Relaxed crystal structures

La3N2S (P-3m1), relaxed in r2SCAN:
{"group": "P-3m1", "cell": {"a": 3.831, "c": 9.786}, "sites": [["La", "1a", 0, 0, 0], ["La", "2d", "1/3", "2/3", 0.2974], ["N", "2d", "1/3", "2/3", 0.8372], ["S", "1b", 0, 0, 0.5]]}

Ti3Ga2Al3 (Pmmm), relaxed in r2SCAN:
{"group": "Pmmm", "cell": {"a": 3.877, "b": 4.008, "c": 8.009}, "sites": [["Ti", "1a", 0, 0, 0], ["Ti", "2s", 0.5, 0, 0.2651], ["Ga", "2r", 0, 0.5, 0.24], ["Al", "1c", 0, 0, 0.5], ["Al", "1f", 0.5, 0.5, 0], ["Al", "1h", 0.5, 0.5, 0.5]]}

Sc7In3 (Immm), relaxed in r2SCAN:
{"group": "Immm", "cell": {"a": 4.84, "b": 6.329, "c": 15.141}, "sites": [["Sc", "2a", 0, 0, 0], ["Sc", "4j", 0.5, 0, 0.2997], ["Sc", "8l", 0, 0.2458, 0.3944], ["In", "2d", 0.5, 0, 0.5], ["In", "4i", 0, 0, 0.1967]]}

Sc7In3 (Cmmm), relaxed in r2SCAN:
{"group": "Cmmm", "cell": {"a": 4.545, "b": 23.191, "c": 4.391}, "sites": [["In", "2a", 0, 0, 0], ["In", "4i", 0, 0.1956, 0], ["Sc", "2c", 0.5, 0, 0.5], ["Sc", "4i", 0, 0.4048, 0], ["Sc", "4j", 0, 0.1036, 0.5], ["Sc", "4j", 0, 0.2985, 0.5]]}
